Relaxed surfaces of Hf4N5 (I4/m)

Miller indices refer to the conventional cell with roughly a = 7.2 Å, c = 4.4 Å. A slab's termination, or an adsorbate's site, needn't be the most stable one. Unless it was free, the lattice is the bulk crystal's, which may come from another functional.

A (130) slab (16 Hf and 20 N atoms), relaxed in RPBE:
36
Lattice="4.4621 0 0 2.2311 11.4328 0 0 0 22.1301" pbc="T T F"
N 4.462 2.265 7.401
N 4.462 6.63 7.62
Hf 2.231 7.008 7.607
N 2.231 0.153 7.693
N 2.231 4.504 7.679
N 2.231 9.119 7.741
Hf 2.231 11.307 7.656
Hf 2.231 2.277 7.82
Hf 4.462 4.506 7.81
N 2.231 6.847 9.688
N 2.231 11.296 9.739
Hf 2.231 9.087 9.807
N 2.231 2.279 9.932
N 4.462 4.658 9.919
Hf 4.462 11.409 9.863
Hf 2.231 4.541 9.993
Hf 4.462 6.924 10.014
N 4.462 9.133 10.103
N 2.231 0.013 12.027
Hf 2.231 2.222 12.116
Hf 4.462 4.605 12.137
N 2.231 4.489 12.211
N 4.462 6.867 12.198
Hf 4.462 0.059 12.323
Hf 4.462 9.17 12.267
N 4.462 2.299 12.442
N 2.231 9.283 12.391
Hf 2.231 4.64 14.32
Hf 4.462 6.87 14.31
N 4.462 0.027 14.39
N 4.462 8.993 14.437
Hf 4.462 2.138 14.523
N 2.231 2.516 14.51
N 4.462 4.643 14.451
Hf 2.231 9.273 14.474
N 2.231 6.881 14.729

A (130) slab with H added as an adsorbate (1 H, 32 Hf and 40 N atoms), relaxed in RPBE with the first 36 atoms held:
73
Lattice="8.9243 0 0 2.2311 11.4328 0 0 0 22.1301" pbc="T T F"
N 4.462 2.265 6.151
N 8.924 2.265 6.151
N 2.231 0.153 6.443
N 6.693 0.153 6.443
N 2.231 4.504 6.429
N 6.693 4.504 6.429
N 4.462 6.63 6.37
N 8.924 6.63 6.37
Hf 2.231 7.008 6.357
Hf 6.693 7.008 6.357
Hf 2.231 11.307 6.406
Hf 6.693 11.307 6.406
N 2.231 9.119 6.491
N 6.693 9.119 6.491
Hf 2.231 2.277 6.57
Hf 6.693 2.277 6.57
Hf 4.462 4.506 6.56
Hf 8.924 4.506 6.56
N 2.231 6.847 8.438
N 6.693 6.847 8.438
N 2.231 11.296 8.489
N 6.693 11.296 8.489
Hf 2.231 9.087 8.557
Hf 6.693 9.087 8.557
Hf 4.462 11.409 8.613
Hf 8.924 11.409 8.613
N 2.231 2.279 8.682
N 6.693 2.279 8.682
Hf 2.231 4.541 8.743
Hf 6.693 4.541 8.743
N 4.462 4.658 8.669
N 8.924 4.658 8.669
Hf 4.462 6.924 8.764
Hf 8.924 6.924 8.764
N 4.462 9.133 8.853
N 8.924 9.133 8.853
N 2.22 0.014 10.808
N 6.712 0.01 10.82
Hf 2.224 2.225 10.849
Hf 6.697 2.216 10.854
Hf 4.463 4.601 10.881
Hf 8.92 4.613 10.88
N 4.481 6.867 10.945
N 8.901 6.865 10.947
Hf 4.458 0.067 11.022
Hf 8.93 0.053 10.997
N 2.231 4.505 10.955
N 6.689 4.488 10.952
Hf 4.459 9.186 11.011
Hf 8.922 9.183 11.011
N 2.227 9.271 11.123
N 6.693 9.298 11.13
N 4.46 2.299 11.178
N 8.925 2.303 11.165
Hf 4.516 6.868 13.041
Hf 8.861 6.856 13.042
N 4.446 0.032 13.133
Hf 6.673 4.619 13.062
Hf 2.244 4.659 13.059
N 0.154 0.032 13.231
Hf 8.914 2.273 13.241
N 4.459 4.635 13.197
N 8.923 4.609 13.208
N 4.464 8.987 13.2
N 8.928 8.983 13.2
Hf 2.213 9.101 13.206
Hf 6.691 9.327 13.209
Hf 4.446 2.139 13.254
N 2.228 2.521 13.26
N 6.708 2.492 13.256
H 1.172 0.012 13.433
N 6.693 6.84 13.464
N 2.229 6.896 13.458

A (130) slab with H added as an adsorbate (1 H, 32 Hf and 40 N atoms), relaxed in RPBE with the first 36 atoms held:
73
Lattice="8.9243 0 0 2.2311 11.4328 0 0 0 22.1301" pbc="T T F"
N 4.462 2.265 6.151
N 8.924 2.265 6.151
N 2.231 0.153 6.443
N 6.693 0.153 6.443
N 2.231 4.504 6.429
N 6.693 4.504 6.429
N 4.462 6.63 6.37
N 8.924 6.63 6.37
Hf 2.231 7.008 6.357
Hf 6.693 7.008 6.357
Hf 2.231 11.307 6.406
Hf 6.693 11.307 6.406
N 2.231 9.119 6.491
N 6.693 9.119 6.491
Hf 2.231 2.277 6.57
Hf 6.693 2.277 6.57
Hf 4.462 4.506 6.56
Hf 8.924 4.506 6.56
N 2.231 6.847 8.438
N 6.693 6.847 8.438
N 2.231 11.296 8.489
N 6.693 11.296 8.489
Hf 2.231 9.087 8.557
Hf 6.693 9.087 8.557
Hf 4.462 11.409 8.613
Hf 8.924 11.409 8.613
N 2.231 2.279 8.682
N 6.693 2.279 8.682
Hf 2.231 4.541 8.743
Hf 6.693 4.541 8.743
N 4.462 4.658 8.669
N 8.924 4.658 8.669
Hf 4.462 6.924 8.764
Hf 8.924 6.924 8.764
N 4.462 9.133 8.853
N 8.924 9.133 8.853
N 2.236 0.019 10.771
N 6.69 0.018 10.774
Hf 2.275 2.22 10.933
Hf 6.652 2.221 10.922
Hf 4.463 4.523 10.891
Hf 8.924 4.575 10.884
N 4.459 6.887 10.929
N 8.928 6.865 10.942
N 2.229 4.485 10.952
N 6.697 4.49 10.954
Hf 4.473 9.162 11.018
Hf 8.915 9.159 11.018
Hf 4.465 0.084 11.118
Hf 8.922 0.071 11.061
N 4.464 2.301 11.148
N 2.231 9.3 11.13
N 6.696 9.287 11.138
N 8.924 2.289 11.191
Hf 4.45 6.861 13.041
N 8.923 0.019 13.122
Hf 2.244 4.624 13.074
Hf 6.682 4.637 13.072
N 4.463 4.675 13.142
Hf 8.938 6.855 13.056
N 2.218 2.506 13.197
N 6.706 2.513 13.203
N 8.926 4.634 13.184
N 4.458 8.99 13.164
N 8.93 8.982 13.168
Hf 6.696 9.24 13.232
Hf 2.231 9.284 13.215
N 6.698 11.417 13.166
Hf 8.922 2.136 13.269
Hf 4.472 2.052 13.513
N 2.231 6.87 13.461
N 6.696 6.883 13.467
H 4.462 2.402 15.399
